Relaxed structures from a DFT study of the reaction (Cp)* → CHCHCHCHCH* on Rh(111) precovered with 9.9 O per nm²

They can include metastable forms and reference structures, such as a clean host or a free molecule. Learned potentials proposed many of the starting structures, and made any amorphous part.

A slab (O10Rh64), relaxed in rev-vdW-DF2 with the first 32 atoms held:
74
Lattice="10.7803 0 0 -5.3901 9.336 0 0 0 22.5" pbc="T T F"
Rh 0 1.556 6
Rh 2.695 1.556 6
Rh 5.39 1.556 6
Rh 8.085 1.556 6
Rh -1.347 3.89 6
Rh 1.347 3.89 6
Rh 4.043 3.89 6
Rh 6.738 3.89 6
Rh -2.695 6.224 6
Rh 0 6.224 6
Rh 2.695 6.224 6
Rh 5.39 6.224 6
Rh -4.043 8.558 6
Rh -1.348 8.558 6
Rh 1.348 8.558 6
Rh 4.043 8.558 6
Rh 1.347 0.778 8.2
Rh 4.043 0.778 8.2
Rh 6.738 0.778 8.2
Rh 9.433 0.778 8.2
Rh 0 3.112 8.2
Rh 2.695 3.112 8.2
Rh 5.39 3.112 8.2
Rh 8.085 3.112 8.2
Rh -1.347 5.446 8.2
Rh 1.347 5.446 8.2
Rh 4.043 5.446 8.2
Rh 6.738 5.446 8.2
Rh -2.695 7.78 8.2
Rh 0 7.78 8.2
Rh 2.695 7.78 8.2
Rh 5.39 7.78 8.2
Rh -0.001 0.001 10.312
Rh 2.709 0.011 10.362
Rh 5.389 0.009 10.379
Rh 8.071 0.012 10.364
Rh 1.364 2.336 10.365
Rh 4.056 2.343 10.399
Rh 6.723 2.343 10.396
Rh 9.415 2.34 10.363
Rh 0.001 4.672 10.375
Rh 2.701 4.665 10.385
Rh 5.389 4.653 10.399
Rh 8.077 4.665 10.379
Rh -1.342 6.999 10.374
Rh 1.345 6.999 10.375
Rh 4.049 6.987 10.365
Rh 6.735 6.984 10.362
Rh -0.005 1.486 12.495
Rh -4.106 8.595 12.498
Rh 4.1 8.598 12.495
Rh 2.637 1.534 12.644
Rh 8.126 1.533 12.637
Rh -1.305 3.858 12.592
Rh 1.287 3.86 12.587
Rh -2.704 6.286 12.591
Rh 2.691 6.292 12.587
Rh 5.38 6.285 12.644
Rh -1.405 8.535 12.591
Rh 1.397 8.537 12.592
Rh 5.381 1.51 12.842
Rh 6.773 3.921 12.842
Rh -0.009 6.229 12.808
Rh 3.985 3.924 12.858
O 3.898 0.662 13.9
O 6.868 0.664 13.899
O 2.509 3.059 13.902
O 8.249 3.057 13.899
O -0.01 4.556 13.912
O 3.997 5.634 13.903
O 6.766 5.63 13.899
O -1.456 7.065 13.916
O 1.44 7.066 13.913
O 5.383 3.116 13.978
